Relaxed structures: Pnma PbCl2(001) on P21/m In6S7(001)

2 cells of PbCl2(001) on 2 of In6S7(001), with [100] along [010]; the film is strained by +2.7% and +0.9% in the plane and −1.2% along its normal. The learned potential PET-MAD placed the film on the substrate, for up to three pairs of terminations. DFT then relaxed up to 6 Å on each side of the interface, with the rest of the substrate held and the rest of the film rigid, and the same atoms of each slab alone.

The interface (32 Cl, 48 In, 16 Pb and 56 S atoms), relaxed in r2SCAN+rVV10:
152
Lattice="7.7715 0 0 0 9.1297 0 0 0 64.8" pbc="T T F"
S 2.909 2.043 6.517
S 6.795 2.043 6.517
In 0.966 0.602 7.545
In 4.851 0.602 7.545
S 2.907 8.005 7.743
S 6.793 8.005 7.743
In 2.911 3.387 8.649
In 6.797 3.387 8.649
In 2.91 6.072 9.359
In 6.796 6.072 9.359
S 0.969 2.06 9.666
S 4.854 2.06 9.666
S 0.967 6.822 10.834
S 4.853 6.822 10.834
In 2.925 0.191 11.205
In 6.811 0.191 11.205
S 2.914 3.964 12.213
S 6.8 3.964 12.213
In 0.971 5.416 13.052
In 4.857 5.416 13.052
S 0.971 1.024 13.282
S 4.857 1.024 13.282
In 2.914 2.481 14.278
In 6.8 2.481 14.278
S 2.914 7.007 14.261
S 6.8 7.007 14.261
In 0.971 8.675 15.34
In 4.857 8.675 15.34
S 0.971 4.149 15.357
S 4.857 4.149 15.357
S 2.914 1.002 16.336
S 6.8 1.002 16.336
In 2.914 5.74 16.566
In 6.8 5.74 16.566
S 0.971 7.192 17.405
S 4.857 7.192 17.405
In 0.971 1.531 18.602
In 4.857 1.531 18.602
S 2.914 4.174 18.634
S 6.8 4.174 18.634
In 0.971 5.013 20.049
In 4.857 5.013 20.049
S 2.914 8.974 20.273
S 6.8 8.974 20.273
In 0.971 7.532 21.18
In 4.857 7.532 21.18
S 0.971 2.985 21.702
S 4.857 2.985 21.702
In 2.914 1.302 22.445
In 6.8 1.302 22.445
S 2.914 5.826 23.133
S 6.8 5.826 23.133
S 0.971 8.881 23.327
S 4.857 8.881 23.327
In 0.971 4.276 24.015
In 4.857 4.276 24.015
S 2.914 2.593 24.758
S 6.8 2.593 24.758
In 2.914 7.176 25.281
In 6.8 7.176 25.281
S 0.971 5.734 26.188
S 4.857 5.734 26.188
In 2.914 0.565 26.411
In 6.8 0.565 26.411
S 0.971 1.404 27.826
S 4.857 1.404 27.826
In 2.914 4.047 27.858
In 6.8 4.047 27.858
S 2.914 7.516 29.055
S 6.8 7.516 29.055
In 0.971 8.967 29.894
In 4.857 8.967 29.894
S 0.971 4.576 30.124
S 4.857 4.576 30.124
S 2.914 1.429 31.104
S 6.8 1.429 31.104
In 2.914 6.032 31.12
In 6.8 6.032 31.12
In 0.971 3.097 32.182
In 4.857 3.097 32.182
S 0.971 7.7 32.199
S 4.857 7.7 32.199
S 2.914 4.553 33.178
S 6.8 4.553 33.178
In 2.914 0.162 33.408
In 6.8 0.162 33.408
S 0.971 1.614 34.247
S 4.857 1.614 34.247
In 0.993 5.423 35.232
In 4.847 5.455 35.285
S 2.907 7.896 35.614
S 6.801 7.9 35.62
S 6.821 3.603 36.714
S 2.884 3.667 36.817
In 0.97 8.612 37.128
In 4.852 8.686 37.081
In 0.983 2.221 37.666
In 4.838 2.265 37.675
S 4.859 6.752 38.677
S 0.955 6.76 38.848
In 6.762 5.036 38.871
In 2.946 5.038 39.145
S 4.908 3.506 39.828
S 0.907 3.51 39.855
Cl 3.138 1.045 41.926
Cl 3.102 5.604 41.874
Cl 5.944 7.835 42.504
Pb 1.341 7.897 42.571
Pb 1.33 3.234 42.801
Cl 6.05 3.328 42.878
Cl 0.317 0.894 44.103
Pb 5.004 0.978 44.107
Cl 0.371 5.695 44.081
Pb 5.198 5.66 44.209
Cl 3.017 7.856 44.79
Cl 3.119 3.289 44.956
Cl 7.16 3.31 46.46
Cl 7.093 7.827 46.468
Pb 1.349 0.996 47.019
Pb 1.349 5.561 47.019
Cl 4.483 1.007 47.205
Cl 4.483 5.571 47.205
Cl 2.287 3.281 48.526
Cl 2.287 7.846 48.526
Pb 5.429 3.289 48.707
Pb 5.429 7.853 48.707
Cl 7.425 1.008 49.298
Cl 7.425 5.572 49.298
Cl 3.537 1.004 50.897
Cl 3.537 5.569 50.897
Pb 1.545 3.279 51.49
Pb 1.545 7.844 51.49
Cl 6.173 3.286 51.673
Cl 6.173 7.851 51.673
Cl 0.589 1.001 52.999
Cl 0.589 5.566 52.999
Pb 5.224 0.999 53.182
Pb 5.224 5.564 53.182
Cl 3.246 3.288 53.752
Cl 3.246 7.852 53.752
Cl 6.975 3.285 55.331
Cl 6.975 7.85 55.331
Pb 1.309 1.004 56.143
Pb 1.309 5.569 56.143
Cl 4.318 1 56.153
Cl 4.318 5.565 56.153
Pb 5.421 3.285 57.515
Pb 5.421 7.85 57.515
Cl 2.137 3.286 57.63
Cl 2.137 7.851 57.63
Cl 7.145 1.003 58.252
Cl 7.145 5.568 58.252

The strained slab of Pnma PbCl2(001) alone (32 Cl and 16 Pb atoms), relaxed in r2SCAN+rVV10:
48
Lattice="7.7715 0 0 0 9.1297 0 0 0 30.24" pbc="T T F"
Cl 3.28 1.008 6.965
Cl 3.279 5.572 6.964
Cl 6.032 3.288 7.596
Cl 6.031 7.855 7.598
Pb 1.556 3.289 7.704
Pb 1.553 7.856 7.7
Cl 0.449 1.007 9.062
Pb 5.214 1.006 9.084
Cl 0.45 5.571 9.061
Pb 5.213 5.572 9.084
Cl 3.101 3.285 9.885
Cl 3.099 7.851 9.887
Cl 7.126 3.288 11.466
Cl 7.127 7.852 11.466
Pb 1.336 0.994 12.042
Pb 1.336 5.559 12.042
Cl 4.47 1.005 12.228
Cl 4.47 5.57 12.228
Cl 2.274 3.28 13.549
Cl 2.274 7.845 13.549
Pb 5.416 3.287 13.73
Pb 5.416 7.852 13.73
Cl 7.412 1.006 14.321
Cl 7.412 5.571 14.321
Cl 3.524 1.002 15.921
Cl 3.524 5.567 15.921
Pb 1.532 3.278 16.513
Pb 1.532 7.843 16.513
Cl 6.16 3.284 16.696
Cl 6.16 7.849 16.696
Cl 0.576 1 18.022
Cl 0.576 5.564 18.022
Pb 5.211 0.998 18.205
Pb 5.211 5.562 18.205
Cl 3.233 3.286 18.776
Cl 3.233 7.851 18.776
Cl 6.962 3.283 20.354
Cl 6.962 7.848 20.354
Pb 1.296 1.003 21.166
Cl 4.305 0.999 21.177
Pb 1.296 5.567 21.166
Cl 4.305 5.564 21.177
Pb 5.408 3.284 22.539
Pb 5.408 7.848 22.539
Cl 2.124 3.284 22.653
Cl 2.124 7.849 22.653
Cl 7.132 1.001 23.276
Cl 7.132 5.566 23.276
